Relaxed structures: In0.5Ga0.5P/In0.125Al0.6875Ga0.1875As0.125P0.875 on GaAs(001)

Each layer is strained to the substrate's lattice, and an alloy is one quasirandom cell.

Bulk In0.125Al0.6875Ga0.1875As0.125P0.875, strained in its (001) plane (11 Al, 2 As, 3 Ga, 2 In and 14 P atoms), relaxed in r2SCAN+rVV10:
32
Lattice="7.9917 0 0 0 7.9917 0 0 0 10.8316" pbc="T T T"
Al 0.056 0.012 0.618
Al 3.937 0.006 0.602
In 3.976 3.986 0.64
Ga 0.017 3.981 0.652
As 5.985 0.093 1.931
P 6.084 3.91 2.018
P 2.003 7.983 2.021
P 1.907 4.003 2.103
Al 2.022 1.988 3.374
Al 5.966 2.024 3.409
Al 1.984 6.004 3.412
In 6.007 5.977 3.444
As 0.006 1.988 4.775
P 3.987 2.009 4.756
P 3.89 5.991 4.834
P 0.105 5.997 4.855
Al 3.979 0.012 6.117
Al 3.976 3.99 6.127
Ga 0.024 4.019 6.168
Al 0.015 7.961 6.159
P 5.998 7.985 7.433
P 1.994 0.005 7.462
P 2.009 3.992 7.487
P 5.989 4.002 7.458
Al 1.984 1.992 8.769
Al 6.014 1.984 8.773
Al 1.988 6 8.779
Ga 6.003 6.006 8.784
P 3.983 1.908 10.029
P 0.02 2.003 10.116
P 0.007 5.986 10.141
P 3.988 6.078 10.058

A superlattice of the two layers (16 Al, 4 As, 16 Ga, 16 In and 44 P atoms), relaxed in r2SCAN:
96
Lattice="7.9917 0 0 0 7.9917 0 0 0 33.2472" pbc="T T T"
Ga 3.981 4.002 0.635
Ga 3.992 7.99 0.643
Ga 0.013 4.04 0.686
In 0 7.965 0.775
P 2.012 3.985 1.959
P 5.977 4.088 1.975
P 2.143 0.021 2.085
P 5.849 7.898 2.113
In 5.95 2.04 3.487
Ga 5.936 5.949 3.459
In 2.052 5.958 3.521
In 2.051 2.046 3.555
P 7.868 5.993 4.822
P 7.979 1.993 4.971
P 4.122 5.884 4.976
P 4.021 2.112 5.109
Ga 4.045 4.039 6.444
In 7.95 4.039 6.424
In 7.942 7.943 6.433
In 4.04 7.956 6.443
P 2.108 4.107 7.783
P 5.888 4.003 7.908
P 1.995 7.882 7.91
P 5.992 0.007 8.034
Ga 2.045 5.95 9.244
In 2.042 2.039 9.257
Ga 5.952 2.045 9.277
Ga 5.959 5.96 9.256
P 0.001 5.87 10.484
P 7.885 2.129 10.603
P 4.008 5.987 10.625
P 4.107 2.002 10.746
In 7.954 7.956 11.901
Ga 4.039 4.037 12.003
Ga 7.945 4.044 11.97
Ga 4.045 7.948 12.002
P 1.986 4.015 13.213
P 2.069 7.981 13.267
P 6.002 4.112 13.381
P 5.939 7.877 13.419
In 1.985 2.017 14.735
In 6.003 2.001 14.811
In 1.978 5.983 14.785
Ga 6 5.994 14.84
P 4.069 6.065 16.204
P 3.958 1.92 16.265
P 0.034 2.006 16.33
P 7.91 5.983 16.288
Ga 0.002 3.992 17.649
Al 0.044 7.99 17.603
Al 3.941 7.977 17.584
In 3.981 4.009 17.655
As 5.98 0.093 18.92
P 6.084 3.91 19.025
P 2 7.958 18.992
P 1.898 4.017 19.088
Al 2.02 1.98 20.332
Al 5.963 2.02 20.396
Al 1.98 6.002 20.401
In 6.007 5.985 20.433
As 0.011 1.982 21.742
P 3.977 2.005 21.723
P 0.104 5.994 21.837
P 3.888 5.988 21.812
Al 3.975 0.01 23.082
Ga 0.024 4.012 23.134
Al 3.973 3.985 23.093
Al 0.016 7.96 23.124
P 1.991 0.002 24.419
P 2.009 3.988 24.448
P 5.988 3.997 24.417
P 5.998 7.983 24.387
Al 1.983 1.986 25.718
Al 6.015 1.978 25.723
Al 1.987 6 25.729
Ga 6.005 6.005 25.736
P 3.983 1.897 26.965
P 3.986 6.084 26.999
P 0.021 1.997 27.059
P 0.01 5.985 27.09
Al 0.059 0.012 28.393
Al 3.936 0.007 28.377
Ga 0.021 3.974 28.422
In 3.975 3.981 28.385
As 5.987 0.095 29.697
P 6.073 3.906 29.76
P 2.004 7.989 29.796
P 1.923 3.993 29.857
Al 2.033 1.994 31.15
Al 5.954 2.034 31.159
Al 1.996 5.993 31.155
In 5.999 5.969 31.186
P 4.001 2.004 32.528
As 7.982 2.068 32.503
P 0.11 5.931 32.557
P 3.893 5.995 32.577
